Relaxed crystal structures

Ti4Ge3Si (P21/m), relaxed in PBEsol:
{"group": "P2_1/m", "cell": {"a": 5.047, "b": 3.689, "c": 13.169, "beta": 90.18}, "sites": [["Ti", "2e", 0.1264, 0.25, 0.337], ["Ti", "2e", 0.1337, 0.25, 0.8354], ["Ti", "2e", 0.3623, 0.25, 0.5922], ["Ti", "2e", 0.366, 0.25, 0.0892], ["Ge", "2e", 0.6528, 0.25, 0.7733], ["Ge", "2e", 0.837, 0.25, 0.5245], ["Ge", "2e", 0.8403, 0.25, 0.0258], ["Si", "2e", 0.6513, 0.25, 0.273]]}
